Relaxed structures from a DFT study of an O vacancy holding one H in amorphous In-Ga-Zn oxide (In:Ga:Zn = 10:1:1)

They can include metastable forms and reference structures, such as a clean host or a free molecule. Learned potentials proposed many of the starting structures, and made any amorphous part.

A periodic cell (Ga6HIn60O104Zn6, charge -1), relaxed in HSE06:
177
Lattice="13.3636 0 0 0 13.3636 0 0 0 13.3636" pbc="T T T"
In 4.215 12.595 0.016
In 10.785 3.57 0.131
O 3.462 8.137 0.215
In 6.504 10.126 0.201
In 4.17 3.269 0.26
O 0.923 6.183 0.522
In 8.228 6.39 0.634
O 11.585 1.701 0.737
O 2.241 12.981 0.689
O 12.639 4.202 0.986
O 4.183 5.448 0.98
O 1.48 9.783 0.98
In 7.431 3.094 1.105
O 6.743 8.231 1.304
O 2.369 2.975 1.38
O 4.68 10.63 1.352
Zn 8.512 12.823 1.43
O 10.046 9.625 1.49
In 2.681 6.795 1.571
In 12.956 9.312 1.615
O 9.431 3.397 1.689
O 7.622 1.122 1.767
O 4.541 0.078 1.924
O 5.449 2.857 1.909
O 7.153 5.028 1.913
O 7.54 11.066 1.879
In 13.073 2.412 2.012
O 10.455 12.713 2.088
In 2.633 1.024 2.245
O 12.271 7.574 2.341
In 2.905 10.06 2.43
In 13.093 5.708 2.473
Zn 5.162 4.702 2.587
In 8.274 9.087 2.612
O 8.837 6.993 2.654
O 0.589 0.76 2.756
Zn 5.516 7.915 2.822
O 12.534 10.8 2.939
In 6.001 1.027 2.979
O 3.649 8.151 3.028
In 10.481 10.911 3.119
In 5.68 11.233 3.067
O 1.619 6.349 3.301
Zn 10.683 7.288 3.385
O 0.494 3.88 3.461
In 10.165 3.691 3.586
In 12.123 0.052 3.69
O 11.303 5.415 3.661
O 11.668 2.254 3.77
O 5.586 6.189 3.837
In 7.635 5.84 3.897
O 6.502 9.358 3.892
O 3.654 11.395 3.857
O 1.532 9.428 3.964
O 4.041 3.807 4.124
O 9.904 8.951 4.114
O 6.575 12.641 4.171
O 3.295 1.039 4.332
In 2.254 4.666 4.337
O 8.363 4.021 4.547
In 0.199 10.722 4.719
O 6.043 1.716 4.93
In 2.605 7.977 4.979
Ga 3.003 12.69 4.991
H 9.326 0.903 5.117
O 9.864 11.351 5.074
In 12.903 3.313 5.215
Ga 4.342 2.423 5.284
O 1.226 12.341 5.474
O 3.132 6.078 5.744
O 6.999 6.941 5.927
In 6.358 8.998 5.938
Ga 9.651 12.924 5.92
In 7.423 2.873 5.98
In 5.184 5.837 5.957
O 1.297 4.026 6.13
O 12.332 9.838 6.06
O 11.113 3.792 6.16
O 4.23 8.798 6.25
In 10.212 9.51 6.15
In 6.231 12.75 6.165
O 0.935 7.471 6.283
O 5.678 3.838 6.406
O 4.083 12.477 6.465
O 13.165 1.807 6.686
O 11.127 7.545 6.9
Ga 12.846 8.306 6.938
O 8.279 9.08 6.946
O 3.566 2.301 6.973
O 8.191 12.616 7.046
In 0.063 13.126 7.027
O 6.1 10.772 7.074
O 11.047 13.299 7.132
In 10.949 2.008 7.211
O 8.904 5.333 7.4
In 11.051 5.524 7.447
In 1.591 5.78 7.39
O 8.738 2.322 7.468
O 6.069 0.876 7.637
In 3.956 10.502 7.581
In 1.556 2.57 7.809
O 5.071 5.769 8.038
In 8.043 7.103 7.979
O 1.893 10.479 8.034
O 1.856 0.392 8.121
In 4.035 0.481 8.174
O 13.038 5.165 8.153
O 10.297 10.372 8.222
In 8.093 10.806 8.225
In 4.62 3.709 8.33
O 2.579 4.319 8.73
O 13.008 8.592 8.74
In 7.854 0.751 8.785
O 2.442 6.983 8.916
In 8.692 3.948 9.02
O 12.99 12.489 8.973
O 11.578 2.215 9.113
In 4.622 7.39 9.171
O 6.606 7.944 9.167
O 3.975 12.031 9.26
In 1.613 8.858 9.407
In 10.997 12.041 9.415
O 10.622 4.91 9.472
O 3.933 9.31 9.474
O 6.24 3.395 9.646
O 9.266 7.929 9.629
In 11.139 8.8 9.56
In 1.794 11.967 9.572
O 9.005 12.495 9.593
O 3.949 1.95 9.717
O 0.759 2.52 9.793
In 12.558 4.072 9.94
O 7.034 10.635 9.986
Zn 13.097 0.846 10.117
O 8.823 2.179 10.155
O 8.023 5.516 10.156
O 6.695 0.255 10.445
Ga 10.542 1.876 10.629
In 2.419 5.56 10.561
In 5.031 10.768 10.688
O 4.478 6.128 10.942
In 7.633 8.69 10.894
O 1.081 10.38 10.869
O 11.356 0.267 11.03
O 11.601 7.272 11.042
O 11.112 10.436 10.963
O 1.413 0.021 11.067
In 5.634 1.811 11.078
In 2.378 1.958 11.143
In 6.325 4.892 11.108
In 9.811 6.193 11.084
O 0.446 5.134 11.338
O 1.675 7.77 11.361
In 7.919 12.196 11.445
O 11.365 3.216 11.562
O 5.768 8.963 11.912
Zn 12.841 10.704 11.876
O 2.861 3.933 11.975
O 3.475 11.142 12.015
In 13.261 7.105 12.207
O 8.343 10.265 12.306
O 8.996 7.739 12.427
O 4.091 1.335 12.467
In 2.346 9.511 12.458
O 6.016 11.884 12.467
O 6.195 3.279 12.57
O 6.729 6.199 12.595
O 0.817 1.93 12.708
In 5.01 7.15 12.827
In 10.208 9.397 12.791
Ga 0.916 0.058 12.902
O 9.618 5.186 12.924
O 9.095 13.054 12.922
O 12.372 9.052 13.005
O 12.857 12.253 13.062
In 1.065 4.024 13.159
In 11.072 13.261 13.342

A periodic cell (Ga6In60O105Zn6), relaxed in r2SCAN:
177
Lattice="13.3636 0 0 0 13.3636 0 0 0 13.3636" pbc="T T T"
O 3.431 8.096 0.14
In 6.51 10.05 0.115
In 10.834 3.474 0.237
In 4.082 3.182 0.397
O 0.808 6.242 0.421
In 8.247 6.377 0.633
O 2.291 12.8 0.69
O 11.732 1.519 0.839
O 1.445 9.743 0.932
O 12.72 4.117 0.978
O 4.071 5.328 1.033
In 7.491 3.102 1.092
O 6.717 8.215 1.247
O 4.617 10.55 1.294
Zn 8.421 12.775 1.264
O 10.069 9.6 1.427
In 2.618 6.793 1.509
In 12.912 9.416 1.637
O 7.678 1.099 1.683
In 0.483 2.449 1.757
O 2.604 2.545 1.762
O 9.506 3.262 1.78
O 7.533 11.064 1.762
O 7.216 5.019 1.916
O 4.797 13.267 1.88
O 5.524 2.849 1.972
O 10.34 12.655 1.958
In 2.832 10.118 2.398
In 2.778 0.51 2.454
In 13.054 5.71 2.457
O 12.323 7.667 2.451
Zn 5.237 4.722 2.559
O 8.84 7.055 2.642
In 8.234 9.111 2.565
In 11.847 0.457 2.696
O 0.554 0.605 2.677
Zn 5.465 7.956 2.758
O 12.535 11.034 2.926
In 5.649 11.338 2.888
In 6.123 1.042 2.982
O 3.595 8.184 2.957
In 10.461 10.894 3.056
O 1.611 6.309 3.256
O 0.552 3.846 3.406
Zn 10.67 7.314 3.358
O 11.25 5.413 3.537
O 3.187 11.846 3.583
In 10.198 3.589 3.754
O 5.595 6.246 3.752
O 6.434 9.419 3.801
O 11.703 2.137 3.861
In 7.665 5.879 3.911
O 1.493 9.442 3.918
O 9.88 9.044 4.083
O 6.627 12.553 4.124
O 4.231 3.915 4.283
In 2.331 4.599 4.258
O 3.24 1.123 4.479
O 8.343 4.056 4.54
In 0.201 10.751 4.704
In 2.577 7.942 4.899
O 6.056 1.558 4.978
O 10.203 11.568 5
Ga 2.801 12.807 5.137
In 12.99 3.196 5.174
O 9.402 1.394 5.384
Ga 4.443 2.43 5.364
O 0.994 12.467 5.499
O 3.138 6.068 5.686
In 5.202 5.65 5.832
In 7.616 2.669 5.902
O 6.969 6.939 5.864
In 6.296 9.003 5.851
Ga 9.658 13.011 5.929
O 11.15 3.857 6.007
O 1.374 3.965 6.074
O 4.158 8.87 6.133
In 10.234 9.613 6.102
O 12.358 9.881 6.069
In 6.196 12.765 6.109
O 0.91 7.466 6.21
O 5.831 3.697 6.435
O 4.012 12.45 6.444
O 13.146 1.831 6.761
O 11.089 7.594 6.826
O 8.269 9.139 6.802
Ga 12.832 8.294 6.892
O 8.179 12.594 6.934
O 3.601 2.294 7.029
O 6.053 10.777 7.03
In 10.791 2.049 7.056
In 13.349 13.162 7.165
O 11.087 13.266 7.192
In 11.027 5.549 7.349
In 1.611 5.763 7.292
O 8.917 5.363 7.371
In 3.91 10.506 7.529
O 6.057 0.806 7.67
O 8.67 2.419 7.696
In 1.57 2.576 7.822
In 8.056 7.162 7.842
O 5.074 5.726 7.933
O 13.019 5.174 8.014
O 1.839 10.54 8.002
In 8.029 10.828 8.13
O 1.857 0.407 8.174
In 4.048 0.483 8.216
O 10.261 10.416 8.152
In 4.673 3.691 8.329
O 2.569 4.317 8.722
O 12.983 8.547 8.71
O 2.447 7.002 8.806
In 7.808 0.85 8.865
O 11.461 2.32 9.009
In 4.626 7.371 9.045
O 6.582 8.015 8.998
In 8.611 4.028 9.057
O 13.002 12.493 9.102
In 1.605 8.874 9.328
O 3.965 12.025 9.251
In 10.951 12.116 9.298
O 3.905 9.294 9.402
O 10.604 4.986 9.485
O 9.244 7.955 9.543
In 11.099 8.865 9.484
O 8.959 12.553 9.523
In 1.813 11.983 9.626
O 6.281 3.377 9.665
O 3.961 1.975 9.771
In 12.516 4.096 9.777
O 0.718 2.537 9.856
O 7.03 10.632 9.927
Zn 13.095 0.871 10.155
O 7.966 5.617 10.192
O 8.769 2.298 10.369
O 6.631 0.232 10.465
In 2.418 5.625 10.486
Ga 10.529 2.029 10.595
In 5.025 10.726 10.61
In 7.624 8.654 10.783
O 1.055 10.376 10.846
O 11.323 0.368 10.944
O 4.484 6.115 10.867
O 11.081 10.521 10.901
O 1.41 0.079 11.139
In 5.641 1.816 11.146
In 6.308 4.857 11.144
O 0.339 5.324 11.088
In 9.808 6.182 11.105
O 11.471 7.475 11.124
In 2.389 1.992 11.179
O 1.694 7.781 11.277
In 7.904 12.142 11.358
O 11.539 3.194 11.642
O 5.754 8.913 11.811
Zn 12.809 10.751 11.801
O 3.452 11.152 11.915
O 2.705 3.977 12.038
In 13.228 7.281 12.137
O 8.351 10.222 12.231
O 8.927 7.695 12.406
In 2.338 9.521 12.417
O 6.025 11.818 12.42
O 4.052 1.32 12.513
O 6.134 3.263 12.626
O 6.67 6.105 12.685
In 10.219 9.337 12.7
In 0.737 4.202 12.782
In 4.993 7.137 12.765
O 9.063 13.062 12.814
O 0.898 1.956 12.946
Ga 0.957 0.025 12.972
O 9.664 5.119 12.958
O 12.376 9.154 13.004
O 12.852 12.265 13.041
In 11.05 13.287 13.041
In 4.252 12.569 13.289

A periodic cell (Ga6HIn60O104Zn6, charge +1), relaxed in r2SCAN:
177
Lattice="13.3636 0 0 0 13.3636 0 0 0 13.3636" pbc="T T T"
In 6.354 9.999 0.125
In 4.232 3.334 0.183
O 3.439 8.15 0.243
In 10.658 3.552 0.355
O 0.899 6.127 0.56
In 8.152 6.399 0.65
O 2.272 13.029 0.834
O 4.272 5.505 0.912
O 1.449 9.909 0.896
O 11.171 1.553 1.039
In 7.557 3.28 1.046
O 12.523 4.152 1.074
Zn 8.232 12.577 1.092
O 4.557 10.67 1.223
O 6.654 8.16 1.256
O 2.508 3.069 1.353
O 10.004 9.705 1.44
In 2.662 6.754 1.573
In 12.963 9.366 1.595
O 7.857 1.176 1.692
O 7.369 11.002 1.736
O 5.595 2.862 1.815
O 4.681 0.061 1.918
In 13.03 2.204 1.923
O 10.063 12.665 1.927
O 7.104 5.11 1.972
In 2.766 1.16 2.278
O 12.253 7.608 2.264
O 9.659 3.301 2.363
In 2.861 10.04 2.379
Zn 5.159 4.676 2.609
In 13.019 5.691 2.561
In 8.229 9.137 2.567
O 8.812 7.072 2.674
In 9.739 1.204 2.781
Zn 5.484 7.896 2.828
O 12.544 10.964 2.833
In 6.138 1.096 2.913
O 3.613 8.138 3.014
In 5.583 11.322 2.958
In 10.505 11.003 3.061
O 0.821 1.037 3.171
O 1.584 6.328 3.317
Zn 10.666 7.46 3.343
O 0.381 3.773 3.434
O 5.531 6.191 3.845
O 6.436 9.408 3.819
O 3.627 11.376 3.829
O 11.337 5.707 3.879
O 1.442 9.393 3.852
O 3.985 3.736 3.998
In 7.635 5.904 3.954
O 6.683 12.65 4.026
O 11.687 2.02 4.076
O 9.866 9.111 4.082
In 10.409 3.954 4.287
In 2.174 4.603 4.302
O 3.336 1.072 4.362
H 11.297 1.256 4.545
In 0.185 10.789 4.598
O 8.358 4.146 4.725
O 6.07 1.704 4.887
In 0.393 2.193 4.898
In 2.528 7.933 4.922
Ga 3.027 12.707 4.931
O 10.302 11.542 5.053
Ga 4.384 2.481 5.299
O 1.243 12.364 5.418
O 3.07 6.006 5.721
Ga 9.7 13.083 5.803
In 5.147 5.876 5.938
O 6.977 6.994 5.904
In 6.318 9.044 5.881
In 7.402 2.86 6.028
O 12.415 9.866 6
In 6.258 12.815 6.027
O 1.374 3.721 6.08
In 10.277 9.633 6.109
O 11.228 3.771 6.225
O 4.158 8.816 6.232
O 5.602 3.838 6.317
O 0.914 7.426 6.259
O 4.088 12.531 6.43
O 0.03 1.389 6.799
O 8.211 12.628 6.84
Ga 12.867 8.329 6.904
O 8.303 9.136 6.854
O 3.611 2.242 6.996
O 11.129 7.624 7.025
O 6.09 10.827 7.005
In 11.254 2.003 7.25
O 10.857 0.005 7.26
In 1.595 5.695 7.338
O 8.808 2.346 7.444
O 8.993 5.411 7.365
In 11.15 5.533 7.425
In 0.678 12.664 7.394
O 6.184 0.961 7.533
In 3.931 10.579 7.514
In 1.607 2.514 7.904
In 8.099 7.175 7.882
O 5.051 5.769 8.008
In 8.084 10.849 8.122
O 1.85 10.854 8.093
In 4.222 0.511 8.199
O 13.109 5.14 8.192
O 10.322 10.403 8.155
In 4.655 3.721 8.313
O 2.087 0.413 8.514
In 7.956 0.783 8.712
O 2.588 4.298 8.744
O 13.047 8.787 8.669
In 8.693 3.955 8.94
O 2.391 6.986 8.871
O 6.53 7.944 9.005
In 4.528 7.408 9.092
O 11.667 2.257 9.229
O 4.156 12.047 9.238
O 13.01 12.529 9.174
In 10.99 12.127 9.274
In 1.595 8.905 9.39
O 3.802 9.355 9.379
O 6.392 3.474 9.534
O 10.664 4.877 9.463
In 11.136 8.869 9.484
O 8.972 12.442 9.48
O 4.128 2.034 9.719
O 9.224 7.986 9.701
O 0.806 2.527 9.937
O 7.038 10.563 9.918
In 12.585 4.105 10.009
In 2.109 12.001 10.019
O 8.117 5.568 10.104
Zn 13.091 0.871 10.195
O 8.825 2.204 10.165
O 6.705 0.233 10.341
In 2.376 5.578 10.562
In 5.043 10.76 10.633
Ga 10.53 2.003 10.712
O 11.722 7.278 10.836
In 7.435 8.539 10.805
O 4.467 6.116 10.915
In 9.904 6.242 10.938
O 1.063 10.365 10.913
In 5.819 1.878 11.046
In 6.39 5.008 11.02
O 11.042 10.464 10.962
O 11.308 0.359 11.105
In 2.535 1.961 11.073
O 1.412 0.171 11.31
O 1.701 7.746 11.344
In 7.874 12.039 11.283
O 0.422 5.137 11.411
O 11.298 3.327 11.737
O 5.515 8.981 11.792
Zn 12.775 10.706 11.834
O 3.357 11.294 11.846
O 2.775 3.882 11.979
In 13.253 7.127 12.22
O 6.904 6.64 12.273
O 8.249 9.861 12.279
O 4.176 1.323 12.432
In 2.375 9.51 12.439
O 6.014 11.822 12.41
O 6.109 3.457 12.46
O 9.007 12.899 12.745
In 4.973 7.101 12.819
O 9.67 7.2 12.808
In 10.221 9.237 12.772
O 12.393 9.029 12.965
Ga 0.873 0.037 13.103
O 12.814 12.209 13.117
In 1.011 4.007 13.24
O 8.855 4.423 13.212
In 10.99 13.19 13.2
O 0.445 1.847 13.319
In 4.211 12.63 13.347

A periodic cell (Ga6HIn60O104Zn6, charge +1), relaxed in HSE06:
177
Lattice="13.3636 0 0 0 13.3636 0 0 0 13.3636" pbc="T T T"
O 8.868 4.346 0.005
In 6.371 9.999 0.119
In 4.273 3.325 0.172
O 3.433 8.136 0.219
In 10.685 3.486 0.336
O 0.9 6.104 0.547
In 8.141 6.362 0.653
O 2.259 13.008 0.795
O 4.269 5.517 0.924
O 1.452 9.878 0.908
O 11.164 1.545 1.046
O 12.518 4.127 1.08
Zn 8.251 12.57 1.105
O 4.569 10.671 1.222
O 2.563 3.041 1.312
In 7.702 3.257 1.339
O 6.659 8.173 1.263
O 9.992 9.686 1.444
In 2.658 6.757 1.557
In 12.972 9.341 1.597
O 7.369 10.99 1.743
O 7.838 1.103 1.811
O 5.66 2.875 1.811
O 4.634 0.098 1.872
O 10.08 12.658 1.944
In 12.984 2.185 1.952
O 7.119 5.132 2.038
In 2.739 1.143 2.233
O 12.28 7.593 2.273
In 2.864 10.048 2.376
O 9.632 3.144 2.483
In 13.029 5.668 2.549
Zn 5.161 4.687 2.606
In 8.229 9.127 2.561
O 8.806 7.078 2.675
Zn 5.471 7.901 2.819
O 12.546 10.92 2.842
In 6.059 1.08 2.922
In 9.627 1.064 3.015
O 3.601 8.149 3
In 10.515 10.978 3.047
In 5.59 11.281 2.958
O 0.827 1.028 3.151
O 1.583 6.34 3.293
Zn 10.671 7.443 3.321
O 0.452 3.773 3.404
O 11.327 5.66 3.812
O 6.443 9.405 3.825
O 3.627 11.398 3.791
O 5.528 6.211 3.865
O 1.467 9.421 3.872
O 3.975 3.753 3.995
In 7.625 5.968 3.984
O 6.582 12.654 4.045
O 11.794 2.077 4.126
O 9.868 9.098 4.082
O 3.32 1.073 4.345
In 10.402 3.942 4.308
In 2.187 4.645 4.303
H 11.453 1.242 4.475
In 0.183 10.782 4.602
O 8.362 4.228 4.751
O 6.063 1.75 4.87
In 0.497 2.195 4.871
In 2.528 7.959 4.921
Ga 3.028 12.705 4.916
O 10.281 11.528 5.027
Ga 4.367 2.491 5.286
O 1.247 12.341 5.425
O 3.06 6.044 5.715
Ga 9.67 13.092 5.725
In 5.129 5.9 5.939
O 6.951 7.03 5.923
In 6.303 9.067 5.878
In 7.372 2.926 5.991
O 12.41 9.867 5.996
In 6.235 12.789 6.046
O 1.406 3.733 6.067
In 10.276 9.649 6.098
O 4.149 8.862 6.209
O 11.171 3.802 6.254
O 5.572 3.868 6.309
O 0.927 7.454 6.275
O 4.063 12.51 6.43
O 0.096 1.403 6.774
O 8.206 12.624 6.793
Ga 12.865 8.339 6.907
O 8.299 9.162 6.853
O 3.615 2.236 6.988
O 11.138 7.624 7.009
O 6.083 10.821 7.021
O 10.823 0.097 7.128
In 11.358 2.026 7.213
In 1.599 5.721 7.346
O 8.713 2.391 7.417
O 8.99 5.468 7.416
In 11.146 5.552 7.449
In 0.713 12.661 7.396
O 6.153 0.898 7.54
In 3.919 10.579 7.525
In 1.633 2.523 7.898
In 8.101 7.228 7.871
O 4.986 5.792 7.989
O 1.855 10.861 8.128
In 8.091 10.879 8.108
In 4.208 0.502 8.198
O 13.116 5.141 8.174
O 10.317 10.412 8.152
In 4.648 3.735 8.296
O 2.092 0.402 8.526
In 7.95 0.813 8.676
O 2.589 4.308 8.727
O 13.042 8.789 8.674
In 8.686 3.969 8.926
O 2.371 6.987 8.905
In 4.519 7.402 9.12
O 6.539 7.877 9.063
O 12.948 12.566 9.1
O 11.697 2.265 9.201
O 4.167 12.039 9.25
In 10.973 12.106 9.315
In 1.579 8.907 9.414
O 3.807 9.345 9.371
O 8.965 12.468 9.446
O 6.377 3.508 9.491
O 10.691 4.885 9.46
In 11.136 8.88 9.486
O 4.113 2.038 9.695
O 9.233 7.979 9.696
O 0.826 2.531 9.916
O 7.06 10.572 9.914
In 12.604 4.106 9.993
In 2.141 11.996 10.04
O 8.855 2.209 10.103
Zn 13.095 0.871 10.162
O 8.161 5.491 10.203
O 6.736 0.284 10.338
In 2.374 5.547 10.558
In 5.056 10.736 10.63
Ga 10.544 2.009 10.67
In 7.452 8.549 10.809
O 4.447 6.124 10.917
In 9.926 6.249 10.923
O 11.715 7.308 10.862
O 1.062 10.388 10.919
O 11.053 10.466 10.941
In 5.794 1.898 11.013
In 6.372 5.013 11.008
O 11.296 0.366 11.095
In 2.541 1.958 11.066
O 1.402 0.175 11.294
In 7.858 12.083 11.26
O 0.427 5.136 11.401
O 1.677 7.778 11.357
O 11.291 3.325 11.714
O 5.54 8.977 11.793
O 3.372 11.267 11.841
Zn 12.766 10.705 11.853
O 2.757 3.869 11.975
In 13.259 7.114 12.214
O 6.883 6.609 12.305
O 8.267 9.823 12.283
O 4.167 1.294 12.395
O 6.016 3.473 12.368
In 2.365 9.513 12.447
O 6.017 11.807 12.391
O 9.012 12.851 12.744
In 4.969 7.098 12.815
O 9.659 7.156 12.813
In 10.215 9.188 12.794
O 12.376 9.023 12.98
Ga 0.856 0.046 13.088
O 12.789 12.233 13.105
In 10.974 13.215 13.209
In 1.028 3.982 13.258
In 4.206 12.63 13.324
O 0.447 1.849 13.356

A periodic cell (Ga6HIn60O104Zn6, charge +1), relaxed in r2SCAN:
177
Lattice="13.3636 0 0 0 13.3636 0 0 0 13.3636" pbc="T T T"
In 4.206 12.655 0.036
O 0.408 1.834 0.084
In 4.242 3.32 0.202
In 6.314 10.027 0.166
In 10.657 3.648 0.267
O 3.446 8.17 0.267
O 0.92 6.136 0.584
In 8.159 6.522 0.605
O 11.066 1.607 0.931
In 7.598 3.388 0.91
O 4.275 5.519 0.858
O 1.436 9.921 0.938
O 2.292 13.083 0.939
O 12.508 4.19 1.075
Zn 8.298 12.609 1.121
O 7.871 1.236 1.323
O 6.694 8.236 1.291
O 4.53 10.706 1.261
O 2.534 3.109 1.394
O 10.057 9.871 1.473
In 2.693 6.767 1.59
In 12.881 9.509 1.552
O 5.644 2.945 1.838
O 7.328 11.088 1.793
O 4.767 0.14 1.934
O 7.133 5.204 1.873
In 12.893 2.222 2.02
O 9.56 3.535 2.14
O 12.267 7.711 2.209
O 9.923 12.82 2.244
In 2.763 1.23 2.382
In 2.846 10.034 2.429
Zn 5.194 4.734 2.543
In 13.044 5.806 2.519
O 8.859 7.188 2.611
In 8.243 9.252 2.587
In 9.642 1.46 2.7
In 6.332 1.182 2.828
Zn 5.515 7.975 2.841
O 12.566 11.026 2.912
O 3.65 8.145 3.038
In 5.54 11.456 2.973
In 10.527 11.118 3.183
O 0.856 1.26 3.338
O 1.624 6.373 3.331
Zn 10.695 7.571 3.306
O 0.278 3.934 3.49
O 11.482 2.167 3.726
O 5.573 6.191 3.788
O 3.592 11.422 3.825
O 11.415 5.868 3.897
In 7.697 5.993 3.854
O 6.444 9.469 3.882
O 3.929 3.745 3.986
O 1.508 9.387 3.957
O 7.931 1.782 4.06
In 10.555 4.063 4.095
O 9.857 9.183 4.097
O 6.433 12.842 4.173
In 2.101 4.593 4.295
O 3.599 1.023 4.414
In 0.2 10.736 4.676
O 8.647 4.482 4.787
In 13.319 2.419 4.974
In 2.565 7.869 4.951
Ga 3.039 12.694 4.998
O 10.461 11.483 5.228
H 9.939 0.907 5.347
Ga 4.229 2.538 5.331
O 1.255 12.34 5.469
O 3.124 5.921 5.723
In 7.774 2.895 5.772
In 5.21 5.649 5.815
O 6.961 6.907 5.907
In 6.311 8.939 5.921
O 5.781 3.506 5.96
O 12.439 9.719 6.018
O 11.375 3.644 6.115
O 1.343 3.702 6.106
Ga 9.857 12.905 6.129
In 10.308 9.523 6.162
In 6.28 12.577 6.167
O 0.932 7.319 6.26
O 4.152 8.72 6.321
O 4.072 12.434 6.497
O 13.302 1.37 6.808
Ga 12.888 8.2 6.941
O 8.324 9.033 6.886
O 8.251 12.468 6.951
O 3.616 2.283 7.05
O 11.136 7.518 7.065
O 6.081 10.682 7.101
In 11.163 1.921 7.27
In 1.612 5.618 7.342
O 8.998 5.295 7.38
In 11.148 5.41 7.401
In 0.621 12.666 7.418
O 6.168 0.839 7.488
O 8.846 2.285 7.453
In 3.888 10.503 7.567
O 10.947 13.249 7.592
In 1.535 2.491 7.907
O 5.13 5.585 7.887
In 8.106 7.067 7.914
O 1.819 10.807 8.125
In 4.205 0.454 8.209
O 13.107 5.084 8.197
O 10.355 10.316 8.208
In 8.141 10.697 8.226
In 4.645 3.635 8.389
O 2.07 0.424 8.483
In 7.948 0.694 8.715
O 13.069 8.667 8.706
O 2.589 4.249 8.791
O 2.412 6.929 8.856
In 4.524 7.31 8.927
In 8.67 3.89 8.966
O 6.506 7.856 8.992
O 11.681 2.269 9.211
O 4.096 12.016 9.283
O 13.104 12.461 9.288
In 1.616 8.862 9.418
O 3.81 9.274 9.393
In 11.02 12.047 9.406
O 10.634 4.842 9.481
In 11.15 8.763 9.519
O 6.401 3.414 9.562
O 8.968 12.357 9.555
O 4.151 1.958 9.745
O 9.196 7.958 9.729
O 0.803 2.509 9.96
In 12.577 4.118 10.033
O 8.083 5.565 10.047
O 6.992 10.5 9.951
In 2.037 11.99 10.044
Zn 13.104 0.864 10.202
O 8.826 2.133 10.169
O 6.716 0.194 10.363
In 2.365 5.556 10.586
Ga 10.55 1.99 10.672
In 4.997 10.739 10.667
O 4.475 6.071 10.84
In 7.384 8.489 10.829
O 11.722 7.161 10.853
O 1.066 10.319 10.945
In 6.398 4.997 11.02
In 9.855 6.188 10.998
O 11.065 10.423 10.966
O 11.321 0.342 11.079
In 5.839 1.832 11.089
In 2.544 1.959 11.081
In 7.862 11.976 11.327
O 1.428 0.183 11.381
O 1.716 7.709 11.365
O 0.431 5.112 11.451
O 11.345 3.286 11.706
O 5.472 8.993 11.832
Zn 12.79 10.707 11.853
O 3.329 11.31 11.899
O 2.774 3.86 12.008
O 6.869 6.68 12.235
In 13.25 7.116 12.247
O 8.181 9.843 12.303
O 5.995 11.834 12.428
O 4.19 1.334 12.46
O 6.127 3.457 12.462
In 2.363 9.516 12.482
In 4.905 7.096 12.734
O 9.651 7.327 12.777
In 10.18 9.361 12.796
O 9.186 12.521 12.801
O 12.374 9.045 12.942
O 8.891 4.591 12.989
Ga 0.898 0.057 13.184
O 12.836 12.209 13.16
In 11.04 13.253 13.163
In 1.008 3.979 13.3
